Relaxed structures: P42/mnm RuO2(100) on P63/mmc CuScO2(10-10)

5 cells of RuO2(100) on 2 of CuScO2(10-10), with [001] along [1-210]; the film is strained by +3.3% and +1.8% in the plane and −4.0% along its normal. The learned potential PET-MAD placed the film on the substrate, for up to three pairs of terminations. DFT then relaxed up to 6 Å on each side of the interface, with the rest of the substrate held and the rest of the film rigid, and the same atoms of each slab alone.

The interface (28 Cu, 116 O, 30 Ru and 28 Sc atoms), relaxed in r2SCAN+rVV10:
202
Lattice="3.2121 0 0 0 22.7561 0 0 0 44.8" pbc="T T F"
O 1.606 1.024 6.582
Cu 1.605 2.839 6.622
O 1.598 4.655 6.59
O 1.606 12.402 6.582
Cu 1.605 14.217 6.622
O 1.598 16.033 6.59
Sc 3.211 0.205 7.456
Sc 3.204 5.48 7.457
Sc 3.211 11.583 7.456
Sc 3.204 16.858 7.457
O 1.606 6.707 8.311
O 1.609 10.358 8.313
O 1.606 18.085 8.311
O 1.609 21.736 8.313
Cu 1.608 8.532 8.453
Cu 1.608 19.91 8.453
O 0.001 1.018 9.317
Cu 3.212 2.844 9.321
O 3.21 4.671 9.32
O 0.001 12.397 9.317
Cu 3.212 14.222 9.321
O 3.21 16.049 9.32
Sc 1.604 5.744 10.191
Sc 1.607 11.324 10.19
Sc 1.604 17.122 10.191
Sc 1.607 22.702 10.19
O 3.211 6.718 11.126
Cu 0 8.534 11.096
O 0.001 10.351 11.126
O 3.211 18.096 11.126
Cu 0 19.912 11.096
O 0.001 21.729 11.126
O 1.606 1.02 12.028
Cu 1.606 2.845 12.028
O 1.606 4.669 12.028
O 1.606 12.398 12.028
Cu 1.606 14.223 12.028
O 1.606 16.047 12.028
Sc 0 0 12.956
Sc 0 5.689 12.956
Sc 0 11.378 12.956
Sc 0 17.067 12.956
O 1.606 6.709 13.883
Cu 1.606 8.534 13.883
O 1.606 10.358 13.883
O 1.606 18.087 13.883
Cu 1.606 19.912 13.883
O 1.606 21.736 13.883
O 0 1.02 14.81
Cu 0 2.845 14.81
O 0 4.669 14.81
O 0 12.398 14.81
Cu 0 14.223 14.81
O 0 16.047 14.81
Sc 1.606 0 15.737
Sc 1.606 5.689 15.737
Sc 1.606 11.378 15.737
Sc 1.606 17.067 15.737
O 0 6.709 16.665
Cu 0 8.534 16.665
O 0 10.358 16.665
O 0 18.087 16.665
Cu 0 19.912 16.665
O 0 21.736 16.665
O 1.606 1.02 17.592
Cu 1.606 2.845 17.592
O 1.606 4.669 17.592
O 1.606 12.398 17.592
Cu 1.606 14.223 17.592
O 1.606 16.047 17.592
Sc 0 0 18.519
Sc 0 5.689 18.519
Sc 0 11.378 18.519
Sc 0 17.067 18.519
O 1.606 6.709 19.446
Cu 1.606 8.534 19.446
O 1.606 10.358 19.446
O 1.606 18.087 19.446
Cu 1.606 19.912 19.446
O 1.606 21.736 19.446
O 3.206 4.639 20.344
O 3.203 1.01 20.358
Cu 3.205 2.827 20.362
O 0.003 12.377 20.396
Cu 0.007 14.225 20.447
O 0.013 16.069 20.358
Sc 1.599 5.625 21.303
Sc 1.609 11.371 21.344
Sc 1.623 17.128 21.307
Sc 1.594 22.74 21.271
Cu 3.152 8.539 22.018
O 3.201 6.73 22.091
O 3.2 21.71 22.175
O 0.004 10.32 22.345
Cu 0.016 19.873 22.328
O 0.021 18.04 22.388
Cu 1.628 14.121 22.845
O 1.64 15.908 22.902
O 1.579 1.117 23.085
Cu 1.592 2.966 23.094
O 1.616 12.347 23.1
O 1.606 4.804 23.204
Cu 1.475 8.801 23.835
Sc 3.183 0.089 23.982
Sc 0.004 5.953 24.126
Sc 0.043 16.652 24.103
Sc 0.014 11.562 24.327
O 1.579 21.612 24.725
O 1.619 7.111 24.851
Cu 0.767 19.986 24.922
O 0.038 9.424 25.342
O 1.657 16.304 25.33
O 0.023 13.638 25.437
O 1.624 11.525 25.53
O 0.068 18.379 25.452
O 0.014 4.618 25.648
O 3.209 0.713 25.872
Ru 1.642 8.594 26.368
Ru 1.629 13.154 26.555
Ru 1.653 17.715 26.613
Ru 1.605 22.436 26.591
Ru 1.621 4.026 26.67
O 0.032 7.753 27.216
O 3.201 21.466 27.298
O 0.014 3.224 27.528
O 0.024 12.377 27.488
O 0.046 16.953 27.486
O 1.636 9.979 27.708
O 1.639 14.637 27.746
O 1.628 5.521 27.775
O 1.624 19.222 27.777
O 1.615 0.94 27.971
Ru 0.024 6.381 28.606
Ru 0.026 10.827 28.617
Ru 0.013 20.051 28.641
Ru 0.036 15.436 28.678
Ru 0.012 1.783 28.78
O 1.63 7.216 29.482
O 1.632 11.659 29.532
O 1.62 20.859 29.529
O 1.62 2.614 29.628
O 1.638 16.253 29.569
O 0.02 4.933 29.929
O 0.023 9.421 29.927
O 0.024 13.96 29.918
O 0.021 18.573 29.919
O 0.017 0.321 30.007
Ru 1.626 4.1 30.818
Ru 1.628 8.623 30.821
Ru 1.629 13.149 30.802
Ru 1.629 17.735 30.801
Ru 1.625 22.26 30.848
O 0.022 3.251 31.7
O 0.022 7.802 31.7
O 0.022 12.354 31.7
O 0.022 16.905 31.7
O 0.022 21.456 31.7
O 1.626 0.982 32.065
O 1.626 5.533 32.065
O 1.626 10.085 32.065
O 1.626 14.636 32.065
O 1.626 19.187 32.065
Ru 0.02 1.78 32.959
Ru 0.02 6.331 32.959
Ru 0.02 10.883 32.959
Ru 0.02 15.434 32.959
Ru 0.02 19.985 32.959
O 1.627 2.604 33.829
O 1.627 7.156 33.829
O 1.627 11.707 33.829
O 1.627 16.258 33.829
O 1.627 20.809 33.829
O 0.021 0.329 34.246
O 0.021 4.88 34.246
O 0.021 9.431 34.246
O 0.021 13.982 34.246
O 0.021 18.534 34.246
Ru 1.628 4.049 35.116
Ru 1.628 8.6 35.116
Ru 1.628 13.151 35.116
Ru 1.628 17.703 35.116
Ru 1.628 22.254 35.116
O 0.021 3.227 35.996
O 0.021 7.779 35.996
O 0.021 12.33 35.996
O 0.021 16.881 35.996
O 0.021 21.432 35.996
O 1.627 0.902 36.439
O 1.627 5.453 36.439
O 1.627 10.004 36.439
O 1.627 14.556 36.439
O 1.627 19.107 36.439
Ru 0.02 1.861 37.286
Ru 0.02 6.412 37.286
Ru 0.02 10.964 37.286
Ru 0.02 15.515 37.286
Ru 0.02 20.066 37.286
O 1.624 2.404 38.191
O 1.624 6.955 38.191
O 1.624 11.506 38.191
O 1.624 16.058 38.191
O 1.624 20.609 38.191

The strained slab of P42/mnm RuO2(100) alone (60 O and 30 Ru atoms), relaxed in r2SCAN+rVV10:
90
Lattice="3.2121 0 0 0 22.7561 0 0 0 25.92" pbc="T T F"
O 0.022 0.141 6.664
O 0.021 4.692 6.664
O 0.021 9.244 6.664
O 0.021 13.795 6.664
O 0.022 18.346 6.664
Ru 1.627 4.158 7.571
Ru 1.627 8.709 7.571
Ru 1.627 13.26 7.571
Ru 1.627 17.812 7.571
Ru 1.627 22.363 7.571
O 0.021 3.186 8.413
O 0.021 7.738 8.413
O 0.021 12.289 8.413
O 0.021 16.84 8.413
O 0.021 21.391 8.413
O 1.628 0.972 8.874
O 1.628 5.523 8.874
O 1.627 10.075 8.874
O 1.628 14.626 8.874
O 1.628 19.177 8.874
Ru 0.022 1.798 9.736
Ru 0.021 6.349 9.736
Ru 0.021 10.9 9.736
Ru 0.021 15.452 9.735
Ru 0.022 20.003 9.735
O 1.628 2.643 10.604
O 1.627 7.194 10.604
O 1.627 11.745 10.604
O 1.628 16.297 10.604
O 1.628 20.848 10.604
O 0.021 0.365 11.021
O 0.021 4.917 11.021
O 0.021 9.468 11.021
O 0.021 14.019 11.021
O 0.021 18.57 11.021
Ru 1.627 4.09 11.895
Ru 1.627 8.642 11.895
Ru 1.627 13.193 11.895
Ru 1.627 17.744 11.895
Ru 1.627 22.295 11.895
O 0.021 3.268 12.774
O 0.021 7.819 12.774
O 0.021 12.37 12.774
O 0.021 16.921 12.774
O 0.021 21.472 12.774
O 1.625 0.998 13.139
O 1.625 5.55 13.139
O 1.625 10.101 13.139
O 1.625 14.652 13.139
O 1.625 19.203 13.139
Ru 0.02 1.796 14.033
Ru 0.02 6.347 14.033
Ru 0.02 10.899 14.033
Ru 0.02 15.45 14.033
Ru 0.02 20.001 14.033
O 1.627 2.621 14.903
O 1.627 7.172 14.903
O 1.627 11.723 14.903
O 1.627 16.274 14.903
O 1.627 20.826 14.903
O 0.021 0.345 15.32
O 0.021 4.896 15.32
O 0.021 9.447 15.32
O 0.021 13.999 15.32
O 0.021 18.55 15.32
Ru 1.627 4.065 16.19
Ru 1.627 8.616 16.19
Ru 1.627 13.167 16.19
Ru 1.627 17.719 16.19
Ru 1.627 22.27 16.19
O 0.021 3.244 17.07
O 0.021 7.795 17.07
O 0.021 12.346 17.07
O 0.021 16.897 17.07
O 0.021 21.448 17.07
O 1.626 0.918 17.513
O 1.626 5.469 17.513
O 1.626 10.021 17.513
O 1.626 14.572 17.513
O 1.626 19.123 17.513
Ru 0.02 1.877 18.36
Ru 0.02 6.429 18.36
Ru 0.02 10.98 18.36
Ru 0.02 15.531 18.36
Ru 0.02 20.082 18.36
O 1.624 2.42 19.265
O 1.624 6.971 19.265
O 1.624 11.522 19.265
O 1.624 16.074 19.265
O 1.624 20.625 19.265
